Relaxed structures: amorphous SiO2/HfO2 with an oxide layer of 75% Zr and 25% Te

Each slab has the added oxide between SiO2 below and HfO2 above. Learned potentials melted, quenched and relaxed it. DFT then relaxed only its middle, for up to 12 steps.

A slab (Hf24O112Si24Te2Zr6), relaxed in r2SCAN:
168
Lattice="10.5 0 0 0 10.5 0 0 0 30" pbc="T T F"
O 3.003 5.303 5.48
O 2.218 7.992 5.513
O 0.328 6.162 5.713
O 0.389 10.054 5.75
O 3.007 0.001 6.043
O 3.948 2.685 6.034
Si 1.937 6.441 6.018
O 8.006 0.011 6.171
O 9.13 8.247 6.239
Si 4.059 4.326 6.326
O 5.602 4.932 6.26
Si 1.809 9.397 6.276
O 8.254 5.712 6.478
Si 9.46 9.825 6.534
Si 9.542 6.713 6.591
Si 3.913 1.186 6.753
O 5.473 0.71 6.909
Si 6.841 5.403 7.258
Si 6.946 0.243 7.414
O 2.064 6.485 7.643
O 3.537 4.511 7.807
O 1.465 8.93 7.838
O 9.767 10.467 8.024
O 6.519 6.773 8.081
O 10.076 6.903 8.118
O 3.166 1.264 8.198
O 7.048 4.171 8.313
O 6.835 9.361 8.285
O 7.665 1.368 8.366
Si 1.074 7.456 8.479
Si 9.141 1.09 9.04
Si 6.793 7.977 9.14
O 5.374 2.49 9.194
Si 2.765 4.608 9.241
O 10.055 2.446 9.276
O 1.132 4.565 9.279
Si 3.908 1.922 9.55
Si 6.337 3.689 9.669
O 3.084 3.216 10.038
O 1.234 7.706 10.036
O 5.427 7.663 10.006
O 3.276 5.914 10.073
Si 0.106 3.678 10.168
O 5.584 4.987 10.232
O 7.993 8.197 10.2
O 8.861 0.288 10.459
Si 4.755 6.308 10.627
O 4.127 0.898 10.764
O 9.439 4.61 10.756
O 7.29 3.25 10.911
Si 7.958 9.59 11.12
O 6.376 10.036 11.123
Zr 1.893 9.094 11.289
O 1.264 0.469 11.379
O 0.703 3.049 11.517
O 3.817 9.102 11.681
Si 4.892 10.321 11.734
Si 8.269 4.214 11.809
O 4.837 6.548 12.219
Si 1.058 1.732 12.341
O 7.708 5.635 12.282
O 8.411 9.11 12.577
O 1.063 8.479 12.878
O 2.419 2.133 13.101
O 8.654 3.35 13.149
Zr 6.537 6.932 13.134
O 5.122 0.192 13.286
O 10.396 1.395 13.472
O 7.86 0.929 14.038
Si 9.029 2.076 14.054
O 4.631 2.584 14.334
Si 3.091 2.896 14.347
O 1.141 6.45 14.434
Si 0.993 8.058 14.425
O 2.87 4.479 14.578
O 6.859 8.349 14.572
O 6.211 5.745 14.655
Hf 8.431 9.478 14.663
Hf 5.808 1.163 14.89
O 0.49 3.822 14.963
O 10.079 8.498 15.043
Si 1.503 5.11 15.208
O 2.231 8.822 15.176
O 2.402 2.046 15.63
O 6.788 2.74 15.576
O 9.326 2.23 15.736
Zr 2.724 10.35 16.272
Te 6.307 6.494 16.39
O 4.696 0.403 16.464
Te 0.635 2.568 16.498
O 8.053 10.185 16.523
O 0.882 0.563 16.788
O 1.403 5.309 16.794
O 7.762 5.32 16.891
O 4.861 5.492 16.975
Zr 7.645 3.165 17.186
O 2.872 9.556 18.119
O 6.855 1.648 18.41
O 9.315 3.818 18.352
Hf 8.238 10.405 18.505
O 10.035 9.307 18.558
O 6.326 9.541 18.613
O 9.832 1.339 18.703
O 2.856 1.427 18.71
O 6.466 4.115 18.697
O 2.997 4.181 18.686
O 2.954 6.725 18.733
Hf 4.663 0.167 18.8
Zr 1.315 5.476 18.803
O 9.921 6.489 18.794
O 6.475 6.714 18.811
Hf 1.051 0.171 18.986
Zr 4.644 5.349 19.039
Hf 8.172 5.459 19.113
O 1.005 3.898 20.119
Hf 9.772 2.739 20.202
Hf 2.87 2.817 20.169
Hf 2.9 8.009 20.249
Hf 9.944 8.016 20.168
Hf 6.397 8.166 20.206
O 4.513 9.235 20.24
O 8.189 9.159 20.217
Hf 6.481 2.737 20.258
O 1.262 9.202 20.364
O 4.824 1.357 20.469
O 4.684 3.872 20.499
O 8.17 4.021 20.591
O 1.11 1.421 20.651
O 8.124 1.429 20.696
O 1.208 6.666 20.65
O 4.666 6.705 20.681
O 8.184 6.738 20.71
O 2.917 2.575 22.34
O 6.414 2.575 22.336
O 9.915 2.577 22.337
O 2.918 7.822 22.323
O 6.421 7.826 22.322
O 9.924 7.823 22.32
O 2.919 0.047 22.527
O 6.418 0.049 22.531
O 9.921 0.049 22.524
O 2.921 5.293 22.523
O 6.419 5.296 22.515
O 9.919 5.295 22.52
Hf 1.169 1.163 22.819
Hf 4.668 1.164 22.823
Hf 8.17 1.164 22.82
Hf 1.171 6.41 22.803
Hf 4.67 6.412 22.802
Hf 8.17 6.413 22.801
Hf 2.92 3.828 23.921
Hf 6.419 3.831 23.916
Hf 9.918 3.829 23.919
Hf 2.919 9.071 23.911
Hf 6.42 9.073 23.912
Hf 9.921 9.072 23.908
O 1.165 2.53 24.293
O 4.67 2.533 24.296
O 8.167 2.535 24.292
O 1.169 4.972 24.337
O 4.671 4.977 24.337
O 8.166 4.979 24.335
O 1.169 7.774 24.279
O 4.673 7.779 24.274
O 8.172 7.78 24.274
O 1.169 10.216 24.34
O 4.666 10.22 24.346
O 8.172 10.221 24.341

A slab (Hf24O112Si24Te2Zr6), relaxed in r2SCAN:
168
Lattice="10.5 0 0 0 10.5 0 0 0 29" pbc="T T F"
O 7.656 1.917 5.144
O 2.867 2.865 5.109
O 5.545 3.432 5.075
O 0.218 3.483 5.071
O 0.972 0.906 5.207
O 0.403 8.743 5.264
O 8.999 10.304 5.264
O 10.279 6.094 5.381
O 8.203 4.44 5.48
Si 1.363 2.436 5.598
Si 7.058 3.302 5.692
Si 9.795 4.607 5.831
O 2.228 7.192 5.794
Si 0.024 10.211 5.785
Si 7.805 0.562 6.009
Si 4.264 2.882 5.955
Si 0.621 7.326 6.004
O 6.435 10.212 6.005
O 4.045 9.175 6.254
O 4.459 1.349 6.484
Si 3.308 7.849 6.803
Si 5.028 10.358 6.787
O 4.31 6.599 7.093
O 1.403 2.57 7.219
O 4.238 3.925 7.212
O 6.815 3.069 7.263
O 10.083 4.404 7.443
O 0.079 10.281 7.423
O 8.265 0.832 7.554
O 2.075 5.135 7.624
O 0.199 7.421 7.589
Si 3.682 5.298 7.846
Si 1.043 3.939 8.019
O 2.537 8.238 8.191
O 5.268 10.115 8.366
Si 9.358 0.05 8.475
Si 7.01 3.451 8.858
O 6.788 5.077 8.905
Si 1.111 7.76 8.883
O 8.076 9.576 9.138
O 6.091 7.726 9.188
O 4.283 5.582 9.345
Si 6.423 9.342 9.32
O 8.541 3.206 9.435
O 10.056 1.039 9.54
O 1.068 3.805 9.566
Si 5.814 6.153 9.626
O 0.017 8.585 9.83
O 6.12 2.569 9.887
O 1.599 6.619 9.939
Si 9.343 2.215 10.399
O 5.961 9.921 10.814
Si 1.289 3.468 11.105
O 3.094 10.182 11.138
O 2.444 2.37 11.155
O 6.03 6.095 11.224
O 8.273 7.443 11.229
Si 9.7 8.203 11.254
O 8.367 1.339 11.367
O 10.328 2.899 11.482
Si 1.53 6.452 11.552
Zr 6.213 1.632 11.718
Te 4.352 8.745 11.713
O 1.606 4.853 11.895
Si 2.964 1.079 12.011
O 9.589 9.62 11.996
O 0.167 7.167 12.061
Si 7.127 6.789 12.241
O 2.658 7.233 12.393
O 4.429 1.469 12.498
Si 8.815 0.368 12.655
O 6.777 3.02 12.887
O 6.275 7.999 12.939
O 7.326 0.133 13.194
O 1.892 0.961 13.179
O 7.624 5.723 13.307
O 3.973 9.191 13.453
O 9.797 1.152 13.646
Te 3.808 4.796 13.997
Si 0.756 0.807 14.294
Zr 2.14 8.241 14.388
Zr 7.425 4.057 14.472
O 0.666 9.689 14.531
O 8.788 8.293 14.664
Zr 7.061 9.089 14.685
O 2.803 3.477 14.761
O 9.254 3.751 14.994
O 3.016 6.27 14.957
O 5.329 4.637 15.072
O 1.079 1.551 15.662
O 5.654 10.245 15.688
O 3.009 9.187 15.753
O 6.731 2.522 16.016
O 0.933 7.484 15.966
O 8.186 10.376 16.131
O 6.328 7.707 16.246
Hf 9.898 9.115 16.217
O 7.458 4.892 16.586
Hf 4.629 8.741 16.72
Zr 2.267 2.785 16.757
O 0.921 4.45 16.835
Hf 9.412 4.059 16.94
Hf 2.111 6.116 16.945
Hf 6.637 0.81 17.119
Hf 5.569 3.889 17.14
O 4.076 2.127 17.22
O 3.521 4.579 17.287
O 8.873 8.082 17.535
O 3.693 7.196 17.658
Zr 7.441 6.699 17.794
O 10.471 9.967 17.931
O 9.625 2.492 18.039
O 5.015 9.99 18.12
O 9.278 5.642 18.269
O 5.764 5.531 18.43
O 6.014 2.519 18.574
O 2.029 2.296 18.858
O 7.39 10.441 18.939
O 1.865 6.051 19.029
Hf 9.132 9.386 19.245
Hf 4.159 2.228 19.394
Hf 4.056 5.99 19.396
O 7.096 7.899 19.38
Hf 0.169 2.212 19.708
Hf 0.065 5.921 19.841
Hf 5.802 9.362 19.881
O 4.081 4.091 20.183
O 4.49 7.727 20.238
O 9.776 7.679 20.242
O 4.498 0.55 20.325
O 9.748 0.579 20.289
O 10.044 4.044 20.292
O 0.516 2.366 21.935
O 5.765 2.365 21.933
O 0.518 5.867 21.936
O 5.768 5.867 21.936
O 0.517 9.365 21.935
O 5.768 9.365 21.936
O 3.239 2.364 22.13
O 8.489 2.363 22.129
O 3.238 5.862 22.13
O 8.49 5.863 22.131
O 3.239 9.361 22.131
O 8.489 9.363 22.131
Hf 4.352 0.613 22.418
Hf 9.603 0.613 22.418
Hf 4.353 4.112 22.418
Hf 9.604 4.112 22.419
Hf 4.354 7.613 22.42
Hf 9.603 7.614 22.419
Hf 1.767 2.361 23.519
Hf 7.016 2.361 23.519
Hf 1.767 5.861 23.521
Hf 7.018 5.861 23.52
Hf 1.767 9.36 23.52
Hf 7.017 9.361 23.519
O 0.471 0.615 23.892
O 2.912 0.611 23.941
O 5.72 0.617 23.891
O 8.162 0.611 23.941
O 0.471 4.115 23.893
O 2.913 4.111 23.944
O 5.721 4.115 23.891
O 8.163 4.111 23.943
O 0.47 7.617 23.895
O 2.912 7.609 23.943
O 5.72 7.615 23.894
O 8.162 7.611 23.942

A slab (Hf24O112Si24Te2Zr6), relaxed in r2SCAN:
168
Lattice="10.5 0 0 0 10.5 0 0 0 29" pbc="T T F"
O 1.528 5.65 5.08
O 10.086 7.745 5.179
O 4.692 8.739 5.22
O 2.846 0.21 5.328
O 2.357 2.89 5.281
O 7.409 8.107 5.267
O 0.362 1.265 5.355
O 3.949 4.829 5.704
O 2.122 8.178 5.699
O 8.904 10.155 5.748
Si 1.901 1.433 5.843
Si 2.369 4.428 5.834
Si 0.961 7.053 5.761
Si 8.849 8.543 5.9
Si 3.306 9.261 5.927
O 8.444 2.309 5.98
O 6.804 4.389 5.993
Si 5.981 8.136 6.031
Si 9.491 1.085 6.2
Si 5.364 5.053 6.474
O 5.612 6.641 6.514
Si 8.04 3.655 6.804
O 9.398 4.539 7.055
O 1.598 4.3 7.29
O 0.579 6.617 7.278
O 6.166 9.104 7.338
O 1.927 1.31 7.476
O 8.875 8.168 7.474
O 3.611 9.394 7.526
O 9.86 1.13 7.787
Si 0.256 5.11 7.793
O 5.057 4.369 7.905
O 7.438 3.297 8.281
Si 4.966 9.235 8.417
Si 0.757 1.27 8.592
O 5.357 1.961 8.701
Si 9.672 7.442 8.763
Si 5.917 3.447 8.879
O 10.043 5.806 9.117
O 0.597 2.822 9.282
O 4.784 7.801 9.306
O 0.452 8.303 9.339
O 5.47 10.146 9.599
O 8.481 7.72 9.828
O 0.99 0.337 9.862
O 3.351 1.088 10.012
Si 4.955 1.114 9.991
O 2.699 4.02 10.303
O 5.451 3.92 10.376
Si 1.251 3.371 10.68
Si 5.013 7.266 10.84
Si 0.779 8.557 10.905
Si 2.208 0.64 11.092
Si 4.054 4.346 11.152
O 6.522 6.745 11.164
O 4.099 5.974 11.263
Si 7.976 7.43 11.315
O 5.737 1.327 11.369
O 0.344 4.491 11.442
O 2.087 9.44 11.4
O 1.425 2.043 11.629
O 1.097 7.109 11.614
O 10.03 9.131 11.743
O 4.664 8.498 11.871
O 7.549 8.913 12.008
O 9.058 6.469 12.081
Te 8.795 0.05 12.175
Si 0.118 5.934 12.216
O 3.325 0.708 12.455
O 3.827 3.483 12.53
Zr 5.654 10.239 12.623
Si 3.532 2.104 13.394
Zr 3.033 8.727 13.442
O 7.344 0.249 13.583
O 9.768 0.428 13.706
O 0.533 5.657 13.751
O 4.931 1.666 14.096
O 4.747 9.565 14.268
O 1.702 9.792 14.263
O 2.309 2.153 14.468
Te 10.439 3.405 14.458
O 8.566 3.634 14.53
O 2.795 7.199 14.53
Zr 8.609 0.373 15.558
Hf 1.714 5.965 15.627
Hf 1.48 0.609 15.682
O 10.304 1.942 15.683
Zr 5.296 0.557 15.769
O 7.114 1.895 15.782
Si 7.699 3.404 15.925
O 0.171 4.542 15.949
O 6.695 4.602 16.114
O 3.076 4.792 16.114
O 6.916 9.855 16.108
O 10.279 9.937 16.183
O 3.368 0.107 16.297
O 8.54 3.362 17.387
O 1.247 6.191 17.614
O 8.582 0.648 17.821
O 5.27 0.749 17.861
O 1.44 0.805 17.859
O 5.024 3.391 17.898
O 1.609 8.78 17.937
O 8.518 5.821 18.009
O 5.03 5.945 17.983
O 8.595 8.623 17.995
O 5.022 8.739 17.963
O 1.55 3.594 18.071
Hf 3.395 4.539 18.128
Hf 10.236 4.609 18.106
Hf 6.672 4.728 18.15
Zr 6.857 9.723 18.285
Hf 3.314 9.838 18.28
Hf 10.304 9.783 18.286
Hf 8.518 1.937 19.406
Hf 5.09 2.042 19.441
Hf 1.52 2.096 19.441
Zr 1.549 7.253 19.425
O 6.894 3.139 19.524
O 10.131 3.124 19.524
Hf 8.565 7.191 19.472
Hf 5.022 7.269 19.473
O 3.334 3.077 19.691
O 6.8 8.319 19.742
O 10.328 8.338 19.749
O 3.326 0.599 19.836
O 3.19 5.815 19.799
O 10.359 5.79 19.845
O 3.29 8.363 19.755
O 6.844 0.578 19.897
O 10.273 0.597 19.889
O 6.768 5.851 19.92
O 1.542 1.72 21.558
O 5.043 1.718 21.56
O 8.545 1.721 21.559
O 1.545 6.968 21.557
O 5.044 6.969 21.555
O 8.543 6.971 21.557
O 1.548 4.442 21.754
O 5.046 4.442 21.755
O 8.545 4.444 21.753
O 1.55 9.693 21.755
O 5.046 9.692 21.755
O 8.546 9.694 21.754
Hf 3.298 0.307 22.045
Hf 6.796 0.307 22.044
Hf 10.297 0.307 22.042
Hf 3.296 5.557 22.042
Hf 6.796 5.557 22.041
Hf 10.296 5.557 22.04
Hf 1.546 2.97 23.143
Hf 5.046 2.972 23.144
Hf 8.546 2.972 23.142
Hf 1.547 8.22 23.142
Hf 5.045 8.219 23.142
Hf 8.545 8.221 23.142
O 3.294 1.679 23.514
O 6.796 1.679 23.514
O 10.296 1.675 23.515
O 3.298 6.928 23.511
O 6.794 6.928 23.512
O 10.295 6.925 23.512
O 3.296 4.12 23.572
O 6.796 4.119 23.569
O 10.296 4.116 23.565
O 3.296 9.369 23.573
O 6.796 9.368 23.57
O 10.296 9.365 23.565

A slab (Hf24O112Si24Te2Zr6), relaxed in r2SCAN:
168
Lattice="10.5 0 0 0 10.5 0 0 0 30" pbc="T T F"
O 2.196 9.582 5.467
O 3.457 1.497 5.607
O 4.907 9.695 5.626
O 3.56 4.339 5.85
O 2.229 6.995 5.752
O 10.252 8.343 5.983
Si 3.481 10.419 6.038
Si 1.383 8.343 6.186
O 7.583 8.795 6.237
Si 3.714 2.834 6.536
Si 2.72 5.62 6.516
O 10.402 2.577 6.747
Si 6.082 9.27 6.702
O 9.355 0.16 6.823
O 1.267 4.969 6.837
Si 9.071 9.065 6.894
O 5.261 2.635 7.057
O 6.335 0.138 7.518
Si 0.986 3.529 7.511
Si 9.438 1.567 7.603
O 2.467 2.821 7.633
O 5.471 8.047 7.566
O 3.37 10.364 7.678
O 7.912 2.169 7.756
O 3.667 6.087 7.763
O 1.453 8.596 7.792
Si 6.341 1.71 7.873
O 9.073 8.654 8.482
Si 4.519 7.212 8.575
Si 2.511 9.425 8.696
O 0.241 3.894 8.884
O 10.253 1.353 8.997
O 9.43 6.233 9.223
O 3.45 8.221 9.286
O 5.867 1.63 9.451
O 5.601 6.833 9.729
Si 9.273 7.825 9.805
O 1.788 10.349 9.776
Si 10.104 4.933 9.932
O 6.451 9.503 9.931
Si 0.24 0.144 10.184
O 10.166 9.075 10.498
Si 6.02 0.456 10.558
Si 6.424 7.983 10.569
O 8.885 4.274 10.799
O 0.904 5.425 10.77
O 7.977 7.595 10.754
O 4.728 0.069 11.488
O 0.213 0.887 11.621
O 7.12 1.038 11.618
O 3.27 4.688 12.013
O 5.695 8.105 11.992
Si 1.836 5.475 12.074
Te 7.638 3.825 12.278
O 2.233 7.028 12.326
O 5.991 4.867 12.424
Si 5.06 9.451 12.65
Si 4.483 4.765 13.136
Si 7.307 0.738 13.237
Si 10.225 1.137 13.162
O 9.845 2.755 13.207
O 0.923 4.884 13.274
O 8.848 0.28 13.358
O 8.659 4.947 13.416
O 3.762 8.932 13.406
Si 3.112 7.466 13.616
O 6.229 10.078 13.586
Si 10.092 4.228 13.895
O 4.232 6.221 13.912
O 7.119 2.107 14.088
O 4.372 3.535 14.147
O 0.695 0.89 14.398
O 2.314 7.438 14.965
O 3.816 0.703 15.508
O 10.216 4.288 15.477
Zr 3.598 2.61 15.822
O 9.403 9.661 16.029
O 7.278 4.229 16.077
O 2.656 4.469 16.096
O 6.797 0.197 16.161
Zr 7.202 2.23 16.279
Zr 3.382 6.366 16.324
Zr 0.349 0.556 16.412
Te 7.681 9.086 16.471
O 4.405 8.077 16.661
O 9.108 1.92 16.873
O 1.692 2.273 16.929
O 1.823 9.906 16.932
O 5.202 2.597 16.985
Zr 3.791 9.922 17.034
Zr 0.836 4.572 17.059
O 1.525 6.501 17.095
O 5.591 5.996 17.248
Si 7.064 5.301 17.256
O 8.245 6.429 17.289
O 8.146 9.182 18.317
O 7.069 1.749 18.455
O 5.641 9.412 18.461
O 3.407 6.113 18.608
O 0.121 0.781 18.708
O 3.62 0.854 18.668
O 0.188 3.378 18.73
O 7.139 4.438 18.69
O 10.497 5.844 18.754
Hf 5.065 7.431 18.803
O 3.433 3.367 18.895
O 0.091 8.468 18.87
O 3.241 8.647 18.904
Hf 8.942 7.235 19.043
Hf 1.842 1.999 19.123
Hf 8.953 2.01 19.052
Hf 5.226 2.196 19.117
Hf 1.696 7.244 19.146
O 6.946 7.143 19.535
Hf 6.953 9.682 20.135
O 8.647 0.493 20.311
Hf 0.013 9.865 20.327
Hf 10.473 4.62 20.413
Hf 3.474 4.755 20.352
Hf 3.642 9.974 20.385
O 1.842 0.53 20.524
O 5.428 0.66 20.458
Hf 6.889 5.217 20.522
O 5.032 6.002 20.497
O 1.742 5.81 20.596
O 8.836 5.865 20.632
O 8.897 3.227 20.715
O 5.344 3.459 20.72
O 1.713 3.246 20.808
O 5.195 8.592 20.822
O 8.794 8.557 20.784
O 1.69 8.512 20.851
O 0.009 9.688 22.449
O 3.506 9.687 22.448
O 0.009 4.44 22.466
O 3.508 4.439 22.468
O 7.011 4.441 22.467
O 7.008 9.688 22.45
O 0.009 7.162 22.649
O 0.011 1.917 22.657
O 3.513 1.914 22.657
O 7.012 1.916 22.659
O 3.51 7.162 22.651
O 7.01 7.161 22.65
Hf 1.76 8.279 22.933
Hf 5.261 8.279 22.933
Hf 8.761 8.277 22.933
Hf 1.762 3.031 22.953
Hf 5.261 3.031 22.954
Hf 8.761 3.032 22.953
Hf 0.011 0.442 24.036
Hf 3.511 0.44 24.036
Hf 7.012 0.442 24.037
Hf 0.01 5.698 24.046
Hf 3.51 5.699 24.047
Hf 7.01 5.698 24.047
O 1.758 4.406 24.422
O 5.26 4.407 24.421
O 8.759 4.406 24.422
O 1.761 9.653 24.401
O 5.259 9.653 24.4
O 8.763 9.651 24.401
O 1.762 1.592 24.473
O 5.263 1.591 24.475
O 8.761 1.591 24.475
O 1.759 6.848 24.466
O 5.26 6.849 24.468
O 8.76 6.848 24.468

A slab (Hf24O112Si24Te2Zr6), relaxed in r2SCAN:
168
Lattice="10.5 0 0 0 10.5 0 0 0 29" pbc="T T F"
O 2.8 1.732 5.084
O 3.78 4.45 5.177
O 2.109 9.531 5.317
O 5.702 6.305 5.432
O 2.849 6.98 5.509
Si 4.111 5.93 5.828
Si 3.501 2.99 5.867
O 8.087 7.658 5.903
Si 2.239 0.499 6.015
O 0.204 7.961 6.215
Si 1.842 8.138 6.158
O 8.111 5.045 6.305
Si 7.133 6.383 6.305
O 0.777 1.049 6.442
O 4.866 2.257 6.357
O 9.102 10.183 6.42
O 8.94 2.442 6.73
Si 9.228 8.556 6.672
Si 9.775 1.052 7.029
O 2.535 3.349 7.131
O 3.264 0.193 7.296
Si 8.142 3.76 7.33
O 4.159 5.885 7.452
O 6.579 3.515 7.608
O 2.259 8.384 7.727
Si 5.511 2.351 7.831
O 6.653 6.576 7.847
O 4.837 8.443 7.861
Si 3.508 9.333 8.19
Si 5.133 6.892 8.295
O 8.918 8.432 8.263
O 6.283 1.079 8.477
O 9.939 0.973 8.649
Si 2.794 3.078 8.7
O 8.663 4.085 8.841
O 4.367 2.756 8.9
O 1.928 1.71 9.115
O 2.231 4.304 9.532
O 0.428 9.647 9.646
Si 0.706 0.768 9.652
Si 9.333 9.143 9.707
O 3.592 9.775 9.717
O 5.005 6.728 9.884
Si 6.963 0.841 9.954
O 8.088 10.192 9.955
O 6.22 4.442 10.093
Si 7.748 3.864 10.222
O 7.609 2.254 10.451
O 5.729 0.408 10.924
Si 5.275 5.487 10.888
Si 2.426 4.342 11.131
O 9.362 8.32 11.12
Si 4.361 10.07 11.117
O 0.699 1.137 11.249
O 3.825 5.058 11.411
O 8.287 4.617 11.584
O 1.133 5.06 11.705
O 2.631 2.874 11.752
O 3.234 0.378 11.988
O 1.404 8.53 12
O 4.582 8.729 11.971
Si 2.019 1.442 12.151
O 6.01 5.793 12.287
Si 10.352 8.314 12.439
Si 7.451 5.233 12.876
O 10.285 6.804 13.058
Zr 2.984 8.274 13.145
Si 0.941 5.714 13.177
O 2.374 6.408 13.559
O 1.646 1.469 13.716
O 7.816 6.585 13.673
O 10.057 9.316 13.69
O 7.258 4.104 14.025
O 0.638 4.552 14.238
O 7.205 9.494 14.289
O 2.122 9.259 14.635
Zr 6.5 7.705 14.65
O 4.476 8.092 14.811
O 3.929 0.685 15.095
Si 2.541 1.474 15.076
Te 3.605 4.721 15.14
Te 7.142 0.597 15.266
O 2.662 3.049 15.573
Zr 0.236 9.499 15.583
Zr 7.398 4.245 16.036
O 8.897 0.315 16.059
O 5.22 4.706 16.068
O 9.121 5.441 16.085
O 9.163 2.976 16.232
Zr 0.269 4.275 16.179
Hf 3.559 9.37 16.184
O 1.626 0.803 16.252
O 2.37 5.507 16.322
O 9.646 8.088 16.305
O 6.689 7.055 16.442
O 5.987 10.355 16.574
O 6.739 2.464 16.828
O 1.822 8.524 16.976
Hf 9.135 6.804 17.677
Hf 9.26 1.601 17.769
O 0.662 2.898 17.823
O 4.19 8.07 17.771
O 0.415 5.465 17.919
O 3.777 0.123 17.972
O 7.383 5.203 18.012
O 3.86 2.64 18.092
Hf 5.58 1.424 18.158
Hf 2.15 6.833 18.217
O 0.269 0.314 18.258
Hf 2.138 1.514 18.392
O 3.953 5.656 18.422
Zr 5.775 6.78 18.38
O 7.586 0.669 18.505
O 7.757 7.89 18.669
O 0.061 7.688 18.847
O 9.07 2.901 19.344
O 5.849 2.943 19.551
Hf 3.955 4.06 19.61
Hf 0.434 4.178 19.61
Hf 3.97 9.298 19.598
Hf 7.492 4.147 19.729
Hf 0.536 9.378 19.687
Hf 7.357 9.541 19.687
O 2.35 8.152 19.766
O 2.125 2.928 19.884
O 5.634 8.192 19.866
O 5.568 0.23 20.004
O 2.035 5.455 20.037
O 2.216 0.204 20.057
O 5.794 5.44 20.13
O 9.211 5.359 20.136
O 9.213 10.157 20.229
O 0.436 4.236 21.776
O 3.937 4.235 21.772
O 7.436 4.234 21.774
O 0.435 9.486 21.772
O 3.937 9.484 21.773
O 7.436 9.485 21.773
O 0.436 1.513 21.97
O 3.937 1.511 21.968
O 7.437 1.512 21.97
O 0.438 6.764 21.966
O 3.937 6.762 21.97
O 7.438 6.761 21.97
Hf 2.186 0.4 22.255
Hf 5.687 0.399 22.257
Hf 9.185 0.4 22.257
Hf 2.186 5.65 22.258
Hf 5.687 5.65 22.258
Hf 9.187 5.649 22.257
Hf 0.437 2.985 23.358
Hf 3.937 2.985 23.356
Hf 7.437 2.987 23.358
Hf 0.437 8.234 23.356
Hf 3.937 8.235 23.357
Hf 7.438 8.234 23.357
O 2.19 4.28 23.73
O 5.683 4.28 23.731
O 9.183 4.281 23.732
O 2.185 9.53 23.728
O 5.686 9.529 23.73
O 9.185 9.53 23.73
O 2.186 1.839 23.78
O 5.686 1.839 23.782
O 9.187 1.841 23.782
O 2.186 7.089 23.782
O 5.688 7.089 23.782
O 9.189 7.089 23.782
